Relaxed structures from a DFT study of Ni substituting for Al at the asymmetric 35.4° grain boundary (1 -4 1)/(-11 -4 5) (Σ27) in CsCl-type NiAl

They can include metastable forms and reference structures, such as a clean host or a free molecule. Learned potentials proposed many of the starting structures, and made any amorphous part.

A form of the boundary (Al135Ni143), relaxed in r2SCAN:
278
Lattice="9.498 0 -0.0028 -4.3173 10.99 -0.0062 -0.0951 4.7006 31.8169" pbc="T T T"
Al 0.841 1.833 0.019
Ni 5.597 1.846 0.012
Ni -2.159 5.495 0
Al 2.59 5.495 0
Ni -0.425 9.123 -0.009
Ni -2.988 8.112 0.636
Ni 3.024 0.815 0.695
Al 7.769 0.814 0.672
Al -0.025 4.484 0.703
Ni 4.75 4.484 0.684
Al 1.75 8.138 0.654
Ni 2.12 3.48 1.339
Al -0.845 7.104 1.346
Ni 3.905 7.103 1.322
Al 0.872 10.785 1.348
Al 6.883 3.481 1.388
Ni -3.875 10.78 1.361
Al 4.287 2.467 2.039
Ni 1.3 6.101 2.028
Al 6.063 6.091 2.021
Al -1.709 9.753 2.02
Ni 3.043 9.772 2.038
Ni -0.479 2.461 2.088
Al 5.234 8.724 2.638
Al 1.724 1.435 2.687
Ni 6.457 1.449 2.664
Al 3.435 5.072 2.703
Ni 0.475 8.733 2.673
Ni -1.312 5.077 2.769
Al 2.618 7.695 3.336
Al 0.835 4.108 3.392
Ni -2.103 7.69 3.365
Ni -0.422 11.387 3.377
Al 4.295 11.401 3.379
Ni 5.593 4.105 3.454
Ni 4.741 6.679 3.975
Ni -3.037 10.402 4.014
Ni 2.922 3.099 4.085
Al 0.043 6.703 4.08
Al 1.797 10.435 4.089
Al 7.732 2.997 4.206
Ni 0.435 2.064 4.636
Ni 3.994 9.239 4.601
Al 5.057 2.079 4.675
Al -0.764 9.325 4.699
Ni 2.177 5.684 4.811
Al 6.888 5.699 4.845
Al 6.088 8.243 5.327
Ni 1.439 8.325 5.294
Al 2.536 1.093 5.43
Ni -0.445 4.699 5.421
Al 4.272 4.692 5.478
Ni -1.236 7.323 6.033
Ni 0.362 11.076 5.963
Al 5.008 11.149 6.037
Ni 6.277 3.672 6.073
Al 3.596 7.292 6.133
Al 1.541 3.571 6.153
Ni -2.243 9.986 6.386
Ni 2.751 10.176 6.372
Al 6.713 1.453 6.603
Al 1.02 6.511 6.855
Ni 3.985 2.609 6.994
Ni -0.52 2.475 7.194
Ni 6.138 6.573 7.212
Ni 4.899 9.027 7.213
Ni 0.149 8.936 7.265
Ni 2.872 5.003 7.376
Al 7.788 4.635 7.469
Al -1.035 11.398 7.99
Al 2.533 8.866 8.239
Ni 1.32 10.974 8.194
Ni -3.42 11.221 8.173
Al 5.092 4.66 8.309
Ni -2.225 9.001 8.422
Ni 0.447 4.769 8.49
Ni 3.901 6.921 8.525
Al -1.013 6.992 8.454
Al 1.655 2.558 8.657
Ni 6.42 2.621 8.685
Al 3.642 11.5 8.773
Ni 1.253 7.214 9.409
Al 5.974 7.36 9.544
Al -0.019 9.409 9.518
Ni 4.732 9.438 9.524
Ni 3.835 3.08 9.735
Al 8.581 3.112 9.729
Al 2.553 5.198 9.713
Ni 7.217 5.234 9.701
Al 0.789 12.032 10.181
Ni -4.006 12.049 10.326
Ni 2.187 9.979 10.447
Al -2.619 10.018 10.467
Ni -1.383 7.841 10.731
Al 3.38 7.803 10.691
Al -0.076 5.681 10.778
Ni 4.692 5.662 10.794
Ni 1.222 3.545 10.959
Al 5.955 3.569 10.957
Al -1.76 12.489 11.222
Ni 2.993 12.513 11.183
Al 4.276 10.422 11.63
Ni -0.456 10.406 11.674
Al 0.843 8.264 11.772
Ni 5.557 8.303 11.825
Ni 2.086 6.132 11.946
Al 6.825 6.164 11.964
Al 3.386 4.028 12.099
Ni 8.118 4.051 12.08
Ni 4.704 1.948 12.399
Al -0.073 1.996 12.442
Ni -3.042 10.911 12.709
Al 1.717 10.884 12.681
Al -1.778 8.774 12.94
Ni 2.981 8.775 12.908
Ni -0.503 6.645 13.054
Al 4.249 6.63 13.081
Ni 5.519 4.505 13.231
Al 0.78 4.526 13.252
Al 6.852 2.441 13.493
Ni 2.104 2.453 13.506
Al -0.901 11.362 13.842
Ni 3.851 11.356 13.843
Ni 0.407 9.261 14.029
Al 5.138 9.25 14.055
Al 1.665 7.119 14.208
Ni 6.401 7.128 14.211
Ni 2.941 4.994 14.387
Al 7.69 5.006 14.381
Al 4.257 2.912 14.648
Ni 8.987 2.912 14.649
Al -3.491 11.824 14.938
Ni 1.271 11.824 14.929
Ni -2.199 9.728 15.175
Al 2.559 9.714 15.169
Al -0.917 7.6 15.337
Ni 3.832 7.587 15.356
Ni 0.351 5.474 15.501
Al 5.109 5.472 15.523
Ni 6.419 3.376 15.748
Al 1.661 3.382 15.757
Ni -1.342 12.293 16.072
Al 3.415 12.287 16.063
Al -0.032 10.197 16.297
Ni 4.725 10.195 16.319
Ni 1.245 8.082 16.464
Al 5.994 8.069 16.484
Ni 7.275 5.941 16.645
Al 2.517 5.955 16.651
Ni 3.805 3.845 16.891
Al 8.567 3.845 16.882
Ni -3.911 12.757 17.171
Al 0.819 12.757 17.172
Al -2.614 10.663 17.439
Ni 2.136 10.675 17.433
Ni -1.324 8.541 17.609
Al 3.411 8.55 17.612
Al -0.062 6.419 17.765
Ni 4.669 6.408 17.791
Ni 1.225 4.313 17.977
Al 5.978 4.307 17.978
Al -1.776 13.228 18.327
Ni 2.972 13.216 18.314
Al 4.296 11.143 18.568
Ni -0.442 11.164 18.589
Al 0.828 9.039 18.739
Ni 5.579 9.024 18.766
Ni 2.095 6.894 18.912
Al 6.854 6.895 18.88
Al 3.359 4.785 19.14
Ni 8.119 4.758 19.111
Ni 0.372 13.721 19.421
Al 5.149 13.673 19.378
Ni -3.042 11.618 19.74
Al 1.69 11.641 19.721
Al -1.749 9.505 19.856
Ni 2.99 9.537 19.874
Ni -0.481 7.366 19.995
Al 4.233 7.405 20.048
Ni 5.532 5.263 20.146
Al 0.8 5.247 20.19
Ni 2.083 3.156 20.637
Al 6.837 3.18 20.598
Al -0.879 12.1 20.863
Ni 3.854 12.124 20.861
Ni 0.384 10.007 21.026
Al 5.152 9.988 21.042
Ni 6.46 7.828 21.09
Al 1.697 7.866 21.129
Ni 2.889 5.69 21.373
Al 7.695 5.651 21.353
Ni 9.083 3.62 21.494
Al 4.288 3.637 21.639
Ni -2.14 10.435 22.119
Al 2.523 10.471 22.107
Al -3.505 12.557 22.091
Ni 1.242 12.589 22.085
Ni 0.344 6.231 22.296
Al 5.096 6.26 22.302
Al -0.898 8.309 22.276
Ni 3.823 8.455 22.411
Al 1.435 4.169 23.047
Ni -1.344 13.048 23.135
Al 3.421 13.111 23.163
Ni 1.175 8.748 23.295
Ni 4.629 10.9 23.33
Ni 7.302 6.668 23.398
Al 6.089 8.677 23.366
Al -0.015 11.009 23.511
Ni 8.497 4.448 23.647
Ni 3.757 4.695 23.626
Al 2.543 6.803 23.581
Al 6.112 4.271 23.83
Ni 2.205 10.666 24.444
Al -2.711 11.033 24.351
Ni 0.177 6.642 24.607
Ni 4.928 6.733 24.555
Ni -1.062 9.096 24.608
Ni 5.596 13.194 24.626
Ni 1.092 13.06 24.826
Al 4.056 9.158 24.965
Al -1.636 14.216 25.217
Ni 2.325 5.493 25.448
Ni 7.32 5.683 25.434
Al 1.48 8.377 25.687
Ni -1.201 11.997 25.747
Al 3.535 12.098 25.667
Al 0.069 4.52 25.783
Ni 6.313 8.346 25.787
Ni 4.714 4.593 25.857
Al 0.804 10.977 26.342
Ni 5.521 10.97 26.399
Al 2.54 14.576 26.39
Ni 3.637 7.344 26.526
Al -1.011 7.426 26.493
Al -1.812 9.97 26.975
Ni 2.899 9.985 27.009
Al 5.841 6.344 27.121
Al 0.02 13.59 27.145
Ni 1.082 6.43 27.219
Ni 4.641 13.605 27.184
Al -2.655 12.672 27.614
Al 3.279 5.234 27.731
Al 5.033 8.966 27.74
Ni 2.154 12.57 27.735
Ni 8.113 5.267 27.806
Ni 0.335 8.99 27.845
Al 0.782 4.268 28.441
Ni 5.499 4.282 28.443
Ni -0.517 11.564 28.366
Al 4.241 11.561 28.428
Al 2.458 7.974 28.484
Ni 7.179 7.979 28.455
Ni 4.601 6.936 29.147
Al 1.642 10.597 29.117
Ni 6.388 10.592 29.051
Al 3.353 14.234 29.133
Al -0.158 6.945 29.182
Ni -1.381 14.22 29.156
Ni 5.556 13.208 29.732
Ni 2.034 5.897 29.782
Al 6.785 5.916 29.8
Al -0.987 9.578 29.799
Ni 3.777 9.568 29.792
Al 0.789 13.202 29.781
Al -1.807 12.188 30.432
Al 4.205 4.884 30.472
Ni 8.951 4.889 30.46
Ni 1.171 8.566 30.498
Al 5.921 8.565 30.474
Ni 2.956 12.189 30.481
Ni 0.327 11.185 31.136
Al 5.102 11.185 31.117
Al -2.693 14.855 31.148
Ni 2.052 14.854 31.125
Al 3.327 7.531 31.166
Ni 8.064 7.557 31.184
Al 4.235 13.836 31.801

A form of the boundary (Al135Ni143), relaxed in r2SCAN:
278
Lattice="9.498 0 0.0047 -4.3173 10.99 -0.0056 0.3267 4.825 31.902" pbc="T T T"
Al 0.84 1.837 0.021
Ni 5.584 1.847 0.015
Ni -2.159 5.495 0
Al 2.59 5.495 0
Al 1.752 8.13 0.644
Ni 3.034 0.837 0.7
Al 7.758 0.81 0.675
Al -0.023 4.47 0.692
Ni 4.739 4.487 0.687
Ni -2.977 8.117 0.651
Al -0.837 7.098 1.336
Ni 3.906 7.107 1.315
Ni -3.87 10.783 1.345
Ni 2.139 3.48 1.356
Al 6.878 3.47 1.373
Al 0.864 10.782 1.354
Ni 1.296 6.086 2.012
Al 6.056 6.097 2.023
Al -1.695 9.78 2.015
Ni 3.018 9.76 2.05
Ni -0.492 2.471 2.103
Al 4.308 2.47 2.106
Al 5.235 8.726 2.632
Ni 6.446 1.426 2.651
Al 1.711 1.455 2.693
Ni -1.31 5.046 2.739
Al 3.439 5.083 2.717
Ni 0.493 8.717 2.664
Ni -2.08 7.685 3.335
Al 2.623 7.67 3.328
Al 4.291 11.405 3.339
Al 0.852 4.092 3.39
Ni 5.592 4.124 3.384
Ni -0.416 11.451 3.403
Ni 4.748 6.679 4.038
Ni -3.035 10.441 3.998
Ni 2.929 3.1 4.077
Al 0.021 6.658 4.074
Al 1.762 10.49 4.126
Al 7.621 2.957 4.217
Ni 3.969 9.24 4.57
Al -0.799 9.35 4.601
Ni 0.409 2.083 4.69
Ni 5.19 2.139 4.794
Ni 2.197 5.66 4.848
Al 6.909 5.677 4.766
Ni 1.362 8.25 5.251
Al 6.11 8.31 5.259
Al 2.565 1.12 5.411
Ni -0.487 4.625 5.354
Al 4.355 4.603 5.45
Al 4.917 11.087 5.922
Ni 0.306 11.107 5.997
Ni -1.279 7.323 6.055
Al 1.525 3.641 6.185
Al 3.511 7.349 6.162
Ni 6.405 3.767 6.284
Ni -2.181 10 6.388
Ni 2.673 10.078 6.357
Al 6.858 1.434 6.491
Ni 5.748 6.413 6.76
Al 0.973 6.398 6.873
Al 0.132 9.035 7.132
Ni 5.008 9.017 7.199
Ni -0.417 2.412 7.316
Al 4.443 2.323 7.358
Ni 3.042 4.967 7.422
Al 7.95 5.05 7.478
Al -3.284 11.142 8.133
Ni 1.346 11.024 8.192
Al 2.789 8.993 8.366
Al 5.338 4.796 8.477
Ni -0.697 7.041 8.52
Ni -1.956 9.09 8.477
Ni 0.62 4.782 8.601
Ni 4.039 6.977 8.559
Al 1.88 2.734 8.717
Ni 6.634 2.697 8.702
Al 3.646 11.577 8.906
Ni -1.063 11.655 8.939
Al 6.276 7.318 9.308
Ni 1.515 7.346 9.525
Ni 4.98 9.494 9.545
Al 0.145 9.474 9.603
Ni 4.066 3.141 9.75
Al 8.785 3.161 9.795
Ni 7.489 5.238 9.829
Al 2.758 5.279 9.767
Ni -3.726 12.096 10.25
Al 1.032 12.112 10.231
Ni 2.36 10.029 10.514
Al -2.385 10.041 10.567
Al 3.615 7.856 10.741
Ni 4.943 5.745 10.816
Al 0.133 5.795 10.793
Ni -1.209 7.881 10.777
Ni 1.423 3.637 11.031
Al 6.179 3.624 11.015
Ni 3.217 12.568 11.243
Al -1.535 12.576 11.261
Al 4.505 10.484 11.638
Ni -0.235 10.511 11.717
Al 1.043 8.33 11.832
Ni 5.788 8.341 11.811
Ni 2.294 6.206 12.009
Al 7.042 6.225 12.012
Al 3.612 4.114 12.145
Ni 8.347 4.116 12.153
Al 0.161 2.047 12.445
Ni 4.915 2.028 12.471
Al 1.937 10.953 12.733
Ni -2.817 10.979 12.759
Ni 3.207 8.843 12.95
Al -1.55 8.837 12.973
Ni -0.287 6.706 13.109
Al 4.473 6.696 13.118
Al 1.001 4.6 13.306
Ni 5.746 4.571 13.28
Ni 2.321 2.527 13.534
Al 7.079 2.504 13.544
Al -0.682 11.435 13.89
Ni 4.086 11.416 13.859
Ni 0.626 9.328 14.088
Al 5.368 9.308 14.071
Al 1.888 7.192 14.259
Ni 6.626 7.192 14.252
Ni 3.162 5.068 14.433
Al 7.913 5.074 14.439
Al 4.473 2.985 14.698
Ni 9.213 2.984 14.663
Al -3.271 11.9 14.982
Ni 1.495 11.894 14.969
Ni -1.977 9.797 15.204
Al 2.784 9.783 15.208
Al -0.698 7.669 15.383
Ni 4.06 7.66 15.385
Al 5.331 5.54 15.563
Ni 0.57 5.552 15.558
Ni 6.642 3.442 15.789
Al 1.877 3.451 15.806
Ni -1.118 12.363 16.114
Al 3.646 12.354 16.097
Al 0.192 10.265 16.34
Ni 4.953 10.253 16.345
Ni 1.463 8.145 16.518
Al 6.221 8.136 16.52
Al 2.739 6.022 16.696
Ni 7.5 6.008 16.7
Ni 4.029 3.911 16.935
Al 8.795 3.905 16.921
Ni -3.69 12.821 17.24
Al 1.05 12.82 17.206
Al -2.389 10.731 17.465
Ni 2.362 10.737 17.471
Al 3.635 8.612 17.645
Ni -1.102 8.613 17.651
Al 0.156 6.497 17.832
Ni 4.897 6.476 17.815
Ni 1.437 4.389 18.044
Al 6.205 4.37 18.013
Al -1.556 13.301 18.359
Ni 3.202 13.278 18.369
Ni -0.223 11.234 18.624
Al 4.522 11.205 18.598
Al 1.05 9.109 18.786
Ni 5.811 9.099 18.794
Al 7.074 6.968 18.93
Ni 2.316 6.962 18.954
Ni 8.34 4.826 19.144
Al 3.586 4.852 19.171
Ni 0.609 13.777 19.432
Al 5.362 13.758 19.458
Ni -2.824 11.689 19.75
Al 1.911 11.691 19.759
Al -1.519 9.58 19.892
Ni 3.23 9.599 19.894
Ni -0.265 7.464 20.093
Al 4.48 7.475 20.071
Ni 5.758 5.293 20.186
Al 1.018 5.321 20.265
Al 7.058 3.229 20.642
Ni 2.306 3.237 20.66
Al -0.656 12.181 20.888
Ni 4.101 12.168 20.873
Ni 6.732 7.924 21.126
Al 5.39 10.01 21.11
Ni 0.58 10.06 21.087
Al 1.908 7.949 21.163
Al 7.909 5.764 21.336
Ni 3.163 5.776 21.39
Al 4.491 3.693 21.672
Ni 9.249 3.709 21.654
Al 2.765 10.526 22.136
Ni -1.965 10.567 22.074
Al -3.262 12.644 22.109
Ni 1.458 12.664 22.153
Al 5.378 6.331 22.301
Ni 0.544 6.311 22.359
Ni 4.008 8.459 22.378
Al -0.753 8.487 22.595
Ni 6.586 4.15 22.964
Al 1.877 4.228 22.997
Ni -1.111 13.108 23.202
Al 3.643 13.071 23.186
Ni 1.484 8.828 23.345
Ni 4.903 11.023 23.302
Ni 7.479 6.715 23.426
Ni 6.22 8.764 23.384
Al 0.186 11.009 23.426
Al 2.735 6.812 23.537
Ni 4.177 4.78 23.712
Al 8.807 4.663 23.77
Al -2.427 10.755 24.425
Ni 2.482 10.838 24.481
Al 1.08 13.482 24.545
Ni 5.941 13.393 24.588
Ni 0.515 6.788 24.704
Al 5.392 6.77 24.771
Al 4.551 9.407 25.031
Ni -0.225 9.392 25.143
Al -1.334 14.371 25.412
Ni 2.85 5.727 25.546
Ni 7.705 5.805 25.516
Ni -0.882 12.038 25.619
Al 2.012 8.456 25.742
Al 3.998 12.164 25.719
Ni 6.802 8.482 25.849
Ni 5.217 4.698 25.907
Al 0.607 4.717 25.981
Al 1.169 11.202 26.453
Ni 6.011 11.18 26.55
Al 2.959 14.685 26.493
Al -0.587 7.495 26.644
Ni 4.161 7.555 26.652
Al -1.386 10.127 27.138
Ni 3.327 10.145 27.056
Ni 0.333 13.666 27.109
Ni 5.114 13.722 27.214
Al 6.322 6.455 27.302
Ni 1.554 6.565 27.333
Al -2.098 12.848 27.686
Al 3.761 5.315 27.778
Al 5.502 9.147 27.829
Ni 2.594 12.705 27.827
Ni 8.559 5.364 27.905
Ni 0.775 9.126 27.865
Ni 5.94 4.354 28.5
Ni -0.069 11.681 28.519
Al 4.672 11.713 28.513
Al 1.232 4.399 28.564
Al 2.9 8.134 28.575
Ni 7.603 8.12 28.568
Ni 5.03 7.088 29.239
Al 2.084 10.722 29.186
Ni 6.834 10.759 29.164
Al 3.812 14.35 29.21
Al 0.289 7.079 29.271
Ni -0.923 14.379 29.252
Al 1.216 13.335 29.797
Ni 6.015 13.334 29.801
Ni 2.505 6.045 29.854
Al 7.218 6.025 29.889
Al -0.533 9.707 29.881
Ni 4.227 9.719 29.892
Al 4.66 5.023 30.55
Al -1.355 12.335 30.531
Ni 3.384 12.325 30.547
Ni 9.393 5.022 30.558
Ni 1.617 8.698 30.589
Al 6.361 8.707 30.568
Ni 0.784 11.318 31.216
Al 5.546 11.335 31.211
Al -2.235 14.995 31.228
Ni 2.49 14.967 31.204
Al 3.772 7.675 31.259
Ni 8.5 7.688 31.252
Ni -0.06 13.958 31.889
Al 4.683 13.968 31.882

A form of the boundary (Al135Ni143), relaxed in r2SCAN:
278
Lattice="9.498 0 -0.0063 -4.3173 10.99 0.0051 1.6544 3.4904 31.8554" pbc="T T T"
Al 0.853 1.82 0.007
Ni -2.159 5.495 0
Al 2.59 5.495 0
Ni -0.428 9.154 0.027
Ni 3.016 0.807 0.715
Al 7.778 0.811 0.665
Al 0 4.467 0.68
Ni 4.751 4.483 0.666
Ni -3.031 8.135 0.696
Al 1.749 8.144 0.662
Al 6.903 3.447 1.335
Ni 3.904 7.141 1.349
Al 0.878 10.787 1.334
Ni 2.161 3.465 1.358
Al -0.864 7.106 1.355
Ni -3.891 10.782 1.399
Al 4.319 2.449 2.012
Ni 1.319 6.106 2.023
Al 6.041 6.096 2.026
Al -1.732 9.755 2.03
Ni 3.038 9.775 2.046
Ni -0.455 2.433 2.063
Al 1.714 1.45 2.71
Ni 6.458 1.42 2.677
Ni -1.314 5.045 2.693
Al 3.476 5.108 2.69
Ni 0.463 8.741 2.656
Al 5.177 8.757 2.747
Ni 3.897 0.42 3.356
Al 8.595 0.4 3.427
Al 0.872 4.074 3.371
Ni 5.607 4.052 3.377
Ni -2.17 7.693 3.387
Al 2.615 7.733 3.381
Ni 3.045 3.111 4.025
Al 0.023 6.685 4.004
Ni -3.018 10.421 4.037
Al 7.72 3.005 4.09
Ni 4.774 6.718 4.085
Al 1.729 10.391 4.06
Al -0.833 9.315 4.634
Al 5.17 2.044 4.735
Ni 0.381 2.068 4.749
Al 6.919 5.638 4.713
Ni 2.225 5.704 4.733
Ni 3.832 9.327 4.831
Ni -0.453 4.614 5.344
Ni 1.295 8.347 5.348
Al 2.596 1.148 5.354
Al 4.36 4.675 5.441
Al 6.09 8.374 5.445
Ni 7.233 1.005 5.551
Ni -1.228 7.226 5.982
Ni 0.382 10.984 6.015
Al 1.697 3.667 6.105
Al 5.103 11.024 6.053
Ni 6.449 3.601 6.191
Al 3.475 7.292 6.201
Ni -2.05 10.174 6.446
Al 0.869 6.269 6.637
Ni 5.761 6.279 6.675
Ni 3.861 2.664 6.755
Al 8.66 2.644 6.852
Al 2.463 9.927 6.903
Ni 1.26 1.633 7.398
Ni 2.993 5.212 7.371
Al -0.151 9.028 7.41
Ni 4.678 9.03 7.367
Al 7.843 5.193 7.471
Al 5.794 1.506 7.558
Ni 7.008 8.162 7.811
Al 5.173 4.427 8.269
Ni 0.729 4.452 8.336
Ni 3.868 11.575 8.282
Al -3.231 10.486 8.355
Ni -0.407 6.932 8.521
Ni -0.728 11.394 8.498
Ni 4.432 6.876 8.577
Ni 7.185 2.999 8.681
Al 2.652 2.85 8.824
Al 2.018 6.83 9.024
Al 3.364 9.354 9.422
Ni 0.996 8.974 9.505
Al 6.838 6.672 9.584
Al 9.424 2.476 9.666
Ni 5.622 8.724 9.687
Ni 4.825 2.511 9.803
Ni 8.254 4.771 9.893
Ni 3.277 4.903 9.863
Al 1.632 11.326 10.021
Al -1.506 9.297 10.113
Ni -3.058 11.486 10.342
Ni 5.649 4.959 10.716
Al 0.918 5.09 10.813
Al 4.273 7.083 10.853
Ni -0.429 7.187 10.862
Al 6.914 2.951 11.041
Ni 2.027 2.945 11.132
Ni 3.857 11.818 11.11
Al -0.859 11.906 11.098
Ni 0.334 9.822 11.686
Al 5.127 9.807 11.652
Ni 6.486 7.732 11.842
Al 1.711 7.778 11.752
Al 4.214 3.516 12.031
Al 7.701 5.576 12.032
Ni 9.023 3.455 12.139
Ni 2.899 5.651 12.175
Ni 1.25 12.336 12.312
Al 0.765 1.376 12.468
Ni -2.149 10.307 12.599
Al 2.561 10.272 12.629
Ni 3.85 8.145 13.017
Al -0.892 8.197 12.968
Al 5.163 6.01 13.106
Ni 0.379 6.054 13.13
Al 1.647 3.928 13.337
Ni 6.392 3.886 13.255
Al 7.712 1.811 13.49
Ni 2.996 1.855 13.459
Ni 4.701 10.724 13.842
Al -0.028 10.777 13.823
Ni 1.283 8.682 14.08
Al 6.038 8.664 14.055
Ni 7.296 6.547 14.229
Al 2.518 6.541 14.306
Ni 3.829 4.396 14.394
Al 8.551 4.395 14.415
Al 5.128 2.307 14.629
Ni 9.829 2.306 14.684
Al -2.611 11.234 14.898
Ni 2.136 11.239 14.961
Al 3.425 9.136 15.207
Ni -1.311 9.151 15.197
Al -0.057 7.013 15.37
Ni 4.729 6.992 15.352
Al 5.983 4.865 15.537
Ni 1.185 4.877 15.556
Al 2.532 2.791 15.765
Ni 7.279 2.778 15.793
Ni -0.465 11.709 16.063
Al 4.282 11.696 16.091
Al 0.831 9.622 16.319
Ni 5.629 9.609 16.3
Ni 2.085 7.495 16.504
Al 6.871 7.474 16.485
Al 3.389 5.351 16.649
Ni 8.125 5.336 16.659
Ni 4.678 3.248 16.895
Al 9.425 3.253 16.958
Ni -3.016 12.18 17.172
Al 1.686 12.18 17.227
Al -1.737 10.091 17.441
Al 4.296 7.945 17.549
Ni 2.984 10.091 17.462
Ni -0.483 7.94 17.627
Al 0.776 5.823 17.801
Ni 5.53 5.805 17.776
Al 6.841 3.709 18.033
Ni 2.113 3.763 18.014
Ni 3.818 12.632 18.397
Al -0.898 12.675 18.366
Al 5.167 10.558 18.519
Ni 0.422 10.601 18.601
Ni 6.435 8.433 18.726
Al 1.651 8.477 18.75
Ni 2.963 6.342 18.839
Al 7.705 6.289 18.888
Al 4.253 4.215 19.226
Ni 8.963 4.18 19.257
Al 6.048 13.11 19.388
Ni 5.564 2.15 19.544
Ni 3.915 8.836 19.681
Ni -2.209 11.031 19.717
Al -0.887 8.91 19.824
Al 2.6 10.971 19.825
Ni 0.328 6.755 20.014
Al 5.103 6.708 20.104
Al 1.687 4.68 20.203
Ni 6.48 4.665 20.17
Ni 2.956 2.669 20.746
Ni 4.786 11.542 20.723
Al 7.673 2.581 20.758
Al -0.1 11.535 20.815
Ni 7.243 7.3 20.994
Al 2.541 7.404 21.003
Al 5.896 9.397 21.043
Ni 1.164 9.528 21.14
Ni 9.871 3.001 21.514
Al 8.32 5.19 21.742
Al 5.182 3.16 21.834
Ni 3.537 9.584 21.993
Ni -1.441 9.715 21.963
Ni 1.989 11.975 22.053
Ni 1.192 5.763 22.168
Al -2.61 12.01 22.19
Al -0.024 7.814 22.272
Al 3.45 5.133 22.433
Ni 5.818 5.512 22.351
Al 4.796 7.657 22.832
Al 4.161 11.636 23.032
Ni -0.371 11.487 23.175
Ni 2.381 7.611 23.279
Ni 7.22 7.554 23.335
Ni 7.542 3.093 23.358
Al 10.045 4 23.501
Ni 6.085 10.034 23.52
Ni 2.946 2.912 23.574
Al 1.641 10.059 23.587
Ni -0.194 6.325 24.044
Al 1.02 12.981 24.298
Al 6.965 5.459 24.446
Al -1.029 9.294 24.385
Ni 2.136 5.456 24.489
Ni 3.821 9.275 24.485
Ni 5.554 12.854 24.458
Al 4.351 4.559 24.953
Al -1.847 11.843 25.003
Ni 2.953 11.823 25.1
Ni 1.053 8.208 25.181
Al 5.944 8.218 25.219
Ni 8.864 4.313 25.41
Al 3.339 7.195 25.655
Ni 0.365 10.886 25.665
Al 1.711 3.462 25.803
Ni 6.432 3.502 25.841
Al 5.117 10.82 25.751
Ni 8.042 7.261 25.874
Ni -0.419 13.482 26.304
Al 0.724 6.113 26.411
Al 2.454 9.812 26.414
Ni 5.519 6.14 26.508
Ni 7.267 9.873 26.511
Al 4.218 13.339 26.502
Ni 2.982 5.16 27.025
Al -0.105 8.849 27.143
Ni 4.588 8.783 27.123
Al 1.644 12.443 27.121
Ni 6.433 12.419 27.107
Al 7.647 5.171 27.222
Al 5.085 4.096 27.796
Ni 9.832 4.065 27.819
Ni 2.04 7.769 27.771
Ni 3.769 11.376 27.831
Al -0.906 11.482 27.766
Al 6.791 7.802 27.852
Al -1.781 14.086 28.429
Al 4.199 6.754 28.475
Ni 8.984 6.794 28.469
Ni 1.206 10.435 28.479
Al 5.942 10.413 28.485
Ni 2.917 14.067 28.499
Al 1.637 5.729 29.109
Al 5.1 13.037 29.146
Ni 6.35 5.745 29.2
Al 3.338 9.379 29.166
Ni 8.128 9.442 29.163
Ni 0.356 13.067 29.179
Ni 3.776 4.711 29.81
Al 8.546 4.732 29.826
Al 0.773 8.39 29.83
Ni 5.495 8.38 29.833
Al 2.495 12.038 29.844
Ni 7.269 12.054 29.793
Al 5.936 3.7 30.522
Ni 10.705 3.704 30.457
Ni 2.91 7.346 30.507
Al 7.677 7.38 30.501
Al -0.089 11.039 30.521
Ni 4.652 11.022 30.498
Ni 3.798 13.679 31.141
Al 5.065 6.342 31.194
Ni 9.845 6.351 31.16
Ni 2.063 10.004 31.19
Al 6.813 10.02 31.176
Al -0.965 13.676 31.191
Ni 7.242 5.333 31.829
Al 5.961 12.667 31.849
